Relaxed structures from a DFT study of these cases:
- MoOCl4 adsorbed on a full inhibitor layer of aniline (bound by aniline → C6H6N* + ½ H2; 2.0 per nm²) on bare W(110)
- the reaction MoOCl4 → MoOCl3* + Cl* at a full inhibitor layer of aniline (bound by aniline → C6H6N* + ½ H2; 2.0 per nm²) on bare W(110)
- MoOCl4 adsorbed on a full inhibitor layer of aniline (bound by aniline → C6H6N* + ½ H2; 2.0 per nm²), less one molecule per cell, on bare W(110)
- the reaction MoOCl4 → MoOCl3* + Cl* at a full inhibitor layer of aniline (bound by aniline → C6H6N* + ½ H2; 2.0 per nm²), less one molecule per cell, on bare W(110)

They can include metastable forms and reference structures, such as a clean host or a free molecule. Learned potentials proposed many of the starting structures, and made any amorphous part.

A slab (C12Cl4H12MoN2OW84, net moment 0.8 μB), relaxed in r2SCAN+rVV10 with the first 42 atoms held:
116
Lattice="12.9382 0 0 -5.9863 11.47 0 0 0 25" pbc="T T F"
W 3.862 0.273 6
W 11.586 0.819 6
W 6.373 1.365 6
W 1.159 1.912 6
W 8.883 2.458 6
W 3.669 3.004 6
W -1.545 3.55 6
W 6.179 4.096 6
W 0.965 4.643 6
W 8.69 5.189 6
W 3.476 5.735 6
W -1.738 6.281 6
W 5.986 6.827 6
W 0.772 7.374 6
W 8.497 7.92 6
W 3.283 8.466 6
W -1.931 9.012 6
W 5.793 9.558 6
W 0.579 10.104 6
W -4.635 10.651 6
W 3.09 11.197 6
W 0 0 8.235
W 7.724 0.546 8.235
W 2.51 1.092 8.235
W 10.235 1.639 8.235
W 5.021 2.185 8.235
W -0.193 2.731 8.235
W 7.531 3.277 8.235
W 2.317 3.823 8.235
W 10.042 4.37 8.235
W 4.828 4.916 8.235
W -0.386 5.462 8.235
W 7.338 6.008 8.235
W 2.124 6.554 8.235
W -3.09 7.101 8.235
W 4.635 7.647 8.235
W -0.579 8.193 8.235
W 7.145 8.739 8.235
W 1.931 9.285 8.235
W -3.283 9.832 8.235
W 4.441 10.378 8.235
W -0.772 10.924 8.235
W 6.369 1.338 10.438
W 0.932 4.637 10.446
W 3.825 0.288 10.457
W 11.583 0.816 10.478
W 1.152 1.914 10.493
W 8.858 2.457 10.461
W 3.677 3.02 10.486
W -1.578 3.534 10.466
W 6.185 4.082 10.45
W 8.697 5.2 10.465
W 3.467 5.736 10.469
W -1.745 6.279 10.468
W 5.977 6.817 10.484
W 0.79 7.403 10.461
W 8.507 7.93 10.483
W 3.307 8.478 10.488
W -1.931 9.027 10.49
W 5.802 9.567 10.495
W 0.596 10.093 10.459
W -4.63 10.658 10.47
W 3.086 11.181 10.501
W 7.489 3.267 12.508
W 2.51 1.13 12.648
W -0.435 5.415 12.568
W 7.388 6.005 12.648
W 2.119 6.562 12.591
W -3.086 7.069 12.631
W 4.688 7.623 12.645
W 7.183 8.677 12.613
W -0.773 10.946 12.571
W 7.629 0.511 12.731
W 10.175 1.625 12.656
W 4.973 2.187 12.651
W -0.198 2.724 12.749
W 2.235 3.914 12.705
W 10.083 4.37 12.734
W -0.506 8.125 12.689
W -3.255 9.82 12.738
W 4.502 10.388 12.733
W -5.907 11.434 12.731
W 4.971 4.903 12.75
W 1.994 9.273 12.776
O -1.962 10.345 14.15
N 3.754 1.781 14.387
N 10.02 2.992 14.407
C 11.053 2.041 14.628
C 2.72 5.396 14.561
C 4.099 6.005 14.561
C 10.587 0.64 14.726
C 3.821 3.181 14.653
C 2.596 3.943 14.815
Mo 0.074 10.09 14.832
C 5.624 11.065 14.751
C 0.43 1.337 14.932
C -0.508 2.442 14.903
C 5.113 3.779 14.892
H 4.162 7.062 14.886
H 9.198 2.802 14.975
C 5.24 5.197 14.962
C -5.938 11.437 14.981
H 4.13 1.161 15.108
H 1.947 5.99 15.069
Cl -0.785 7.809 15.108
Cl 7.298 0.787 15.173
H 5.932 3.142 15.211
H 5.339 10.092 15.157
H 9.691 0.464 15.312
H 1.437 1.552 15.266
Cl 2.277 9.138 15.259
H 6.119 5.659 15.397
H -5.245 10.722 15.403
H -0.333 3.303 15.54
H 1.863 3.59 15.532
Cl -0.814 10.6 16.999

A slab (C12Cl4H12MoN2OW84), relaxed in r2SCAN+rVV10 with the first 42 atoms held:
116
Lattice="12.9382 0 0 -5.9863 11.47 0 0 0 25" pbc="T T F"
W 3.862 0.273 6
W 11.586 0.819 6
W 6.373 1.365 6
W 1.159 1.912 6
W 8.883 2.458 6
W 3.669 3.004 6
W -1.545 3.55 6
W 6.179 4.096 6
W 0.965 4.643 6
W 8.69 5.189 6
W 3.476 5.735 6
W -1.738 6.281 6
W 5.986 6.827 6
W 0.772 7.374 6
W 8.497 7.92 6
W 3.283 8.466 6
W -1.931 9.012 6
W 5.793 9.558 6
W 0.579 10.104 6
W -4.635 10.651 6
W 3.09 11.197 6
W 0 0 8.235
W 7.724 0.546 8.235
W 2.51 1.092 8.235
W 10.235 1.639 8.235
W 5.021 2.185 8.235
W -0.193 2.731 8.235
W 7.531 3.277 8.235
W 2.317 3.823 8.235
W 10.042 4.37 8.235
W 4.828 4.916 8.235
W -0.386 5.462 8.235
W 7.338 6.008 8.235
W 2.124 6.554 8.235
W -3.09 7.101 8.235
W 4.635 7.647 8.235
W -0.579 8.193 8.235
W 7.145 8.739 8.235
W 1.931 9.285 8.235
W -3.283 9.832 8.235
W 4.441 10.378 8.235
W -0.772 10.924 8.235
W 8.865 2.468 10.443
W 6.186 4.09 10.44
W 0.938 4.638 10.448
W 0.766 7.372 10.449
W 3.858 0.28 10.522
W 11.587 0.823 10.474
W 6.375 1.325 10.459
W 1.169 1.906 10.489
W 3.684 3.002 10.479
W -1.574 3.542 10.473
W 8.705 5.215 10.478
W 3.468 5.739 10.452
W -1.735 6.288 10.493
W 5.973 6.82 10.481
W 8.493 7.924 10.46
W 3.29 8.472 10.487
W -1.925 9.007 10.487
W 5.795 9.567 10.492
W 0.581 10.089 10.485
W -4.64 10.686 10.457
W 3.098 11.208 10.473
W 7.478 3.294 12.538
W 5.063 2.246 12.608
W -0.388 5.405 12.581
W 7.363 5.998 12.601
W 2.141 6.565 12.644
W 7.163 8.67 12.611
W 1.988 9.288 12.597
W -3.304 9.785 12.582
W 7.675 0.559 12.659
W 10.163 1.649 12.672
W -0.198 2.679 12.739
W 2.227 3.851 12.657
W 10.1 4.367 12.712
W 4.815 4.932 12.722
W 4.697 7.632 12.686
W -0.525 8.153 12.708
W 4.463 10.361 12.703
W -5.967 11.449 12.714
W 2.632 1.101 12.818
W -3.064 7.091 12.834
W -0.758 10.878 12.782
O -2.486 11.047 14.03
N 3.948 2.269 14.386
N 10.001 3.055 14.426
C 3.657 3.686 14.557
C 10.979 2.068 14.686
C 4.163 6.105 14.72
Mo -2.348 8.982 14.735
C 5.477 11.092 14.725
C 10.471 0.698 14.768
C 2.241 3.959 14.803
C 1.802 5.344 14.768
C 2.728 6.435 14.832
Cl 6.614 0.011 14.854
C 0.348 1.282 14.899
C -0.554 2.428 14.892
H 9.146 2.885 14.949
C 4.645 4.726 14.869
C 6.867 11.398 14.952
H 0.795 5.527 15.146
H 4.841 6.866 15.124
H 5.166 10.102 15.078
H 4.19 1.741 15.225
Cl -0.12 8.174 15.172
H 9.554 0.524 15.323
H 1.361 1.445 15.255
Cl -3.017 6.683 15.286
H 1.712 3.268 15.443
H 5.544 4.499 15.428
H 2.453 7.307 15.413
H -5.403 10.659 15.378
H -0.344 3.267 15.55
Cl -3.587 9.7 16.603

A slab (C12Cl4H12MoN2OW84, net moment 0.8 μB), relaxed in r2SCAN+rVV10 with the first 42 atoms held:
116
Lattice="12.9382 0 0 -5.9863 11.47 0 0 0 25" pbc="T T F"
W 3.862 0.273 6
W 11.586 0.819 6
W 6.373 1.365 6
W 1.159 1.912 6
W 8.883 2.458 6
W 3.669 3.004 6
W -1.545 3.55 6
W 6.179 4.096 6
W 0.965 4.643 6
W 8.69 5.189 6
W 3.476 5.735 6
W -1.738 6.281 6
W 5.986 6.827 6
W 0.772 7.374 6
W 8.497 7.92 6
W 3.283 8.466 6
W -1.931 9.012 6
W 5.793 9.558 6
W 0.579 10.104 6
W -4.635 10.651 6
W 3.09 11.197 6
W 0 0 8.235
W 7.724 0.546 8.235
W 2.51 1.092 8.235
W 10.235 1.639 8.235
W 5.021 2.185 8.235
W -0.193 2.731 8.235
W 7.531 3.277 8.235
W 2.317 3.823 8.235
W 10.042 4.37 8.235
W 4.828 4.916 8.235
W -0.386 5.462 8.235
W 7.338 6.008 8.235
W 2.124 6.554 8.235
W -3.09 7.101 8.235
W 4.635 7.647 8.235
W -0.579 8.193 8.235
W 7.145 8.739 8.235
W 1.931 9.285 8.235
W -3.283 9.832 8.235
W 4.441 10.378 8.235
W -0.772 10.924 8.235
W 8.865 2.468 10.442
W 6.186 4.091 10.441
W 0.938 4.638 10.447
W 0.766 7.371 10.448
W 3.858 0.28 10.524
W 11.587 0.823 10.475
W 6.374 1.327 10.458
W 1.168 1.905 10.488
W 3.683 3.002 10.479
W -1.573 3.543 10.473
W 8.704 5.213 10.474
W 3.468 5.74 10.453
W -1.734 6.29 10.491
W 5.972 6.82 10.483
W 8.496 7.923 10.463
W 3.29 8.472 10.485
W -1.923 9.009 10.487
W 5.797 9.567 10.493
W 0.58 10.088 10.483
W -4.638 10.687 10.461
W 3.098 11.208 10.472
W 7.477 3.292 12.539
W 5.064 2.247 12.607
W -0.386 5.407 12.584
W 7.366 6.001 12.6
W 2.139 6.569 12.647
W 7.163 8.677 12.607
W 1.985 9.286 12.591
W -3.302 9.783 12.594
W 7.676 0.561 12.656
W 10.162 1.65 12.672
W -0.195 2.677 12.74
W 2.227 3.853 12.659
W 10.103 4.371 12.703
W 4.813 4.931 12.724
W 4.693 7.628 12.686
W -0.53 8.155 12.717
W 4.465 10.36 12.701
W -5.968 11.451 12.722
W 2.629 1.106 12.821
W -3.065 7.081 12.804
W -0.751 10.87 12.777
O -2.48 11.064 14.033
N 3.946 2.266 14.385
N 9.997 3.067 14.422
C 3.658 3.684 14.558
C 10.97 2.079 14.69
C 4.169 6.103 14.725
C 5.464 11.101 14.727
C 10.46 0.71 14.771
C 2.243 3.959 14.806
C 1.806 5.344 14.77
C 2.733 6.436 14.832
Mo -2.367 9.026 14.793
C 0.337 1.29 14.903
C -0.563 2.436 14.893
H 9.14 2.901 14.944
C 4.647 4.722 14.871
Cl 0.635 11.445 14.852
C 6.854 11.406 14.957
H 0.799 5.527 15.148
H 4.847 6.86 15.136
H 5.15 10.113 15.081
H 4.185 1.736 15.223
Cl -0.179 8.127 15.176
H 9.541 0.536 15.322
H 1.35 1.452 15.262
Cl -3.144 6.758 15.273
H 1.713 3.269 15.447
H 5.548 4.494 15.426
H 2.458 7.306 15.416
H -5.419 10.669 15.389
H -0.351 3.278 15.547
Cl -3.565 9.791 16.666
